Relaxed surfaces of CsTe2Rh10Al8 (I4/mmm)

Miller indices refer to the conventional cell with roughly a = 4.2 Å, c = 40.3 Å. A slab's termination, or an adsorbate's site, needn't be the most stable one. Unless it was free, the lattice is the bulk crystal's, which may come from another functional.

A (001) slab with Al8Rh10Te2 beyond the crystal's formula (16 Al, 1 Cs, 20 Rh and 4 Te atoms), relaxed in r2SCAN:
41
Lattice="4.1833 0 0 0 4.1833 0 0 0 51.8103" pbc="T T F"
Te 0 0 8.185
Rh 2.092 0 9.863
Rh 0 2.092 9.863
Al 0 0 11.338
Al 2.092 2.092 11.251
Rh 2.092 0 12.856
Rh 0 2.092 12.856
Al 0 0 14.331
Al 2.092 2.092 14.322
Rh 2.092 0 15.835
Rh 0 2.092 15.835
Al 0 0 17.342
Al 2.092 2.092 17.334
Rh 2.092 0 18.812
Rh 0 2.092 18.812
Al 2.092 2.092 20.32
Al 0 0 20.399
Rh 2.092 0 21.787
Rh 0 2.092 21.787
Te 2.092 2.092 23.478
Cs 0 0 25.905
Te 2.092 2.092 28.332
Rh 2.092 0 30.023
Rh 0 2.092 30.023
Al 0 0 31.411
Al 2.092 2.092 31.49
Rh 2.092 0 32.998
Rh 0 2.092 32.998
Al 0 0 34.468
Al 2.092 2.092 34.476
Rh 2.092 0 35.975
Rh 0 2.092 35.975
Al 0 0 37.479
Al 2.092 2.092 37.488
Rh 2.092 0 38.954
Rh 0 2.092 38.954
Al 0 0 40.472
Al 2.092 2.092 40.559
Rh 2.092 0 41.947
Rh 0 2.092 41.947
Te 0 0 43.625

A (001) slab (16 Al, 2 Cs, 20 Rh and 4 Te atoms), relaxed in r2SCAN:
42
Lattice="5.9161 0 0 0 5.9161 0 0 0 36.5202" pbc="T T F"
Cs 0 0 8.594
Te 2.958 0 10.612
Te 0 2.958 10.611
Rh 1.473 1.474 12.301
Rh 4.443 1.474 12.301
Rh 1.473 4.443 12.301
Rh 4.443 4.443 12.301
Al 0 0 13.699
Al 2.958 2.958 13.686
Al 2.958 0 13.771
Al 0 2.958 13.772
Rh 1.48 1.48 15.279
Rh 4.436 1.48 15.279
Rh 1.48 4.436 15.279
Rh 4.436 4.436 15.279
Al 0 0 16.751
Al 2.958 0 16.759
Al 0 2.958 16.758
Al 2.958 2.958 16.752
Rh 1.479 1.479 18.26
Rh 4.437 1.479 18.26
Rh 1.479 4.437 18.26
Rh 4.437 4.437 18.26
Al 0 0 19.762
Al 2.958 0 19.769
Al 0 2.958 19.769
Al 2.958 2.958 19.762
Rh 1.48 1.478 21.241
Rh 4.436 1.478 21.241
Rh 1.48 4.438 21.241
Rh 4.436 4.438 21.241
Al 0 0 22.749
Al 2.958 2.958 22.749
Al 2.958 0 22.835
Al 0 2.958 22.821
Rh 1.473 1.484 24.22
Rh 4.443 1.484 24.22
Rh 1.473 4.432 24.22
Rh 4.443 4.432 24.22
Te 0 0 25.909
Te 2.958 2.958 25.909
Cs 0 2.958 27.926
